Relaxed surfaces of Pr2Co2Al (C2/c)

Miller indices refer to the conventional cell with roughly a = 9.6 Å, b = 5.6 Å, c = 7.8 Å, beta = 103.9°. A slab's termination, or an adsorbate's site, needn't be the most stable one. Unless it was free, the lattice is the bulk crystal's, which may come from another functional.

A (11-1) slab (12 Al, 24 Co and 24 Pr atoms), relaxed in r2SCAN:
60
Lattice="9.683 0 0 -4.515 9.8111 0 0 0 27.4694" pbc="T T F"
Pr 7.383 3.13 7.839
Pr 0.284 8.036 7.839
Al 4.579 4.606 8.055
Al -2.52 9.512 8.055
Pr 2.08 2.745 8.539
Pr 4.664 7.651 8.539
Co -0.116 1.03 8.677
Co 2.468 5.936 8.677
Co 3.948 0.562 9.29
Co 5.093 2.547 9.331
Co 6.532 5.468 9.29
Co -2.006 7.453 9.331
Pr 6.929 0.332 10.028
Pr -0.17 5.237 10.028
Co -0.591 2.445 10.364
Co 1.993 7.351 10.364
Al 6.836 3.508 10.92
Al -0.263 8.413 10.92
Pr 1.165 0.047 10.993
Pr 3.749 4.952 10.993
Pr 4.174 1.628 12.086
Pr -2.925 6.533 12.086
Al 1.104 3.079 12.177
Al 3.688 7.984 12.177
Co -1.142 4.326 12.786
Co 1.442 9.231 12.786
Pr 8.218 1.306 13.196
Pr 1.119 6.211 13.196
Co 2.939 3.977 13.707
Co 5.523 8.883 13.707
Co 1.527 1.055 13.763
Co 4.111 5.96 13.763
Pr 5.931 3.726 14.273
Pr -1.168 8.632 14.273
Co 5.608 0.706 14.683
Co -1.491 5.612 14.683
Al 3.362 1.953 15.293
Al 5.946 6.859 15.293
Pr 0.292 3.404 15.383
Pr 2.876 8.31 15.383
Pr 0.717 0.08 16.476
Al 7.313 1.524 16.549
Pr 3.301 4.985 16.476
Al 0.214 6.43 16.549
Co 5.057 2.587 17.106
Co -2.042 7.492 17.106
Pr 7.22 4.7 17.441
Pr 0.121 9.606 17.441
Co -0.627 2.485 18.139
Co 1.957 7.39 18.139
Co 0.518 4.47 18.179
Co 3.102 9.375 18.179
Co 4.582 4.001 18.792
Co -2.517 8.907 18.792
Pr 2.386 2.287 18.93
Pr 4.97 7.192 18.93
Al -0.113 0.426 19.414
Al 2.471 5.331 19.414
Pr 6.766 1.902 19.63
Pr -0.333 6.807 19.63

A (110) slab (12 Al, 24 Co and 24 Pr atoms), relaxed in r2SCAN with the first 20 atoms held:
60
Lattice="7.7615 0 0 2.1287 10.8827 0 0 0 29.2862" pbc="T T F"
Pr 5.775 5.405 12.682
Pr 6.839 10.846 12.682
Pr 3.051 3.116 12.753
Pr 4.116 8.558 12.753
Co 8.558 4.735 13.734
Co 9.622 10.176 13.734
Pr 6.932 2.256 14.123
Pr 7.996 7.697 14.123
Al 1.94 0.358 14.599
Al 3.005 5.799 14.599
Co 4.149 1.6 15.183
Co 4.677 3.842 15.155
Co 5.213 7.041 15.183
Co 5.741 9.283 15.155
Al 6.886 5.084 15.738
Al 7.95 10.525 15.738
Pr 1.894 3.185 16.215
Pr 2.958 8.627 16.215
Co 0.268 0.707 16.604
Co 1.332 6.148 16.604
Pr 1.748 0.766 7.957
Pr 4.816 2.874 7.985
Pr 2.813 6.208 7.957
Pr 5.88 8.315 7.985
Pr 7.071 5.223 9.195
Pr 8.135 10.665 9.195
Co 7.569 2.4 9.291
Co 8.633 7.841 9.291
Al 2.04 3.396 9.674
Al 3.104 8.837 9.674
Co 3.649 1.435 10.057
Co 4.201 4.646 10.081
Co 4.713 6.876 10.057
Co 5.266 10.088 10.081
Al 5.773 2.678 10.909
Al 6.837 8.12 10.909
Pr 0.859 0.781 11.349
Pr 1.923 6.223 11.349
Co 8.06 3.792 11.701
Co 9.124 9.233 11.701
Pr 3.115 0.058 17.633
Pr 5.966 2.375 17.629
Pr 4.18 5.499 17.633
Pr 7.03 7.816 17.629
Co 0.947 1.685 18.542
Co 2.011 7.126 18.542
Al 3.172 2.73 19.627
Pr 8.288 4.772 19.553
Al 4.236 8.171 19.628
Pr 9.352 10.213 19.553
Co 4.743 0.84 19.875
Co 5.223 4.027 19.89
Co 5.808 6.282 19.875
Co 6.287 9.467 19.89
Co 1.041 2.156 20.71
Co 2.105 7.597 20.71
Al 6.404 2.204 20.909
Al 7.468 7.646 20.91
Pr 2.761 0.124 21.514
Pr 3.825 5.566 21.514

A (100) slab (8 Al, 16 Co and 16 Pr atoms), relaxed in r2SCAN:
40
Lattice="5.7896 0 0 0 7.7615 0 0 0 32.1062" pbc="T T F"
Pr 1.109 3.471 7.67
Pr 4.682 7.352 7.67
Co 3.715 2.573 8.144
Co 2.075 6.454 8.144
Al 2.198 0.885 9.151
Al 3.592 4.766 9.151
Pr 5.021 1.944 10.446
Pr 0.769 5.825 10.446
Co 2.001 3.079 10.461
Co 3.789 6.959 10.461
Pr 2.096 0.815 12.396
Co 0.839 3.613 12.4
Pr 3.694 4.695 12.396
Co 4.951 7.493 12.4
Al 5.126 1.932 13.745
Al 0.664 5.813 13.745
Co 0.84 0.257 15.111
Pr 2.091 3.046 15.108
Co 4.949 4.138 15.111
Pr 3.698 6.927 15.108
Co 2.054 0.807 16.995
Pr 4.986 1.899 16.999
Co 3.735 4.688 16.995
Pr 0.803 5.78 16.999
Al 2.231 3.013 18.361
Al 3.558 6.893 18.361
Pr 0.798 0.25 19.71
Co 3.734 1.333 19.707
Pr 4.991 4.131 19.71
Co 2.055 5.213 19.707
Co 4.896 1.867 21.645
Co 0.893 5.747 21.645
Pr 2.125 3.001 21.661
Pr 3.664 6.882 21.661
Al 0.697 0.179 22.956
Al 5.092 4.06 22.956
Co 0.82 2.372 23.962
Co 4.969 6.253 23.962
Pr 4.003 1.474 24.437
Pr 1.786 5.355 24.436

A (20-1) slab (12 Al, 24 Co and 24 Pr atoms), relaxed in r2SCAN:
60
Lattice="5.7896 0 0 0 16.2579 0 0 0 27.4675" pbc="T T F"
Pr 4.988 3.599 7.861
Pr 2.093 11.728 7.861
Al 3.451 6.49 8.345
Al 0.557 14.619 8.345
Co 5.116 0.485 8.48
Pr 1.954 1.367 8.49
Co 2.221 8.614 8.48
Pr 4.849 9.496 8.49
Co 2.139 4.301 8.644
Co 5.034 12.43 8.644
Pr 0.698 6.675 9.833
Pr 3.593 14.804 9.833
Co 0.714 3.745 10.3
Co 3.609 11.874 10.3
Al 5.098 1.694 10.494
Al 2.203 9.823 10.494
Co 3.786 7.672 10.616
Co 0.891 15.801 10.616
Pr 3.673 4.685 10.999
Pr 0.779 12.814 10.999
Pr 2.083 1.756 12.147
Pr 4.978 9.885 12.147
Co 4.952 6.962 12.464
Co 2.057 15.09 12.464
Al 0.646 4.811 12.641
Al 3.541 12.94 12.641
Co 4.961 2.67 12.833
Co 2.066 10.799 12.833
Pr 2.079 7.824 13.011
Pr 4.974 15.953 13.011
Pr 3.71 4.965 14.457
Pr 0.816 13.094 14.457
Co 3.724 1.99 14.635
Co 0.829 10.119 14.635
Al 5.144 7.978 14.827
Al 2.249 16.107 14.827
Co 0.838 5.827 15.004
Co 3.732 13.956 15.004
Pr 0.811 2.904 15.32
Pr 3.706 11.033 15.32
Pr 2.116 8.103 16.468
Pr 5.011 16.232 16.468
Co 2.004 5.117 16.852
Co 4.899 13.246 16.852
Al 3.586 2.965 16.973
Al 0.691 11.094 16.973
Co 2.18 0.915 17.168
Co 5.075 9.044 17.168
Pr 5.092 6.114 17.634
Pr 2.197 14.243 17.634
Co 0.755 0.359 18.824
Co 3.65 8.488 18.824
Pr 0.94 3.293 18.978
Co 3.569 4.175 18.987
Pr 3.835 11.422 18.978
Co 0.674 12.304 18.987
Al 2.338 6.299 19.122
Al 5.233 14.428 19.122
Pr 3.697 1.061 19.607
Pr 0.802 9.19 19.607
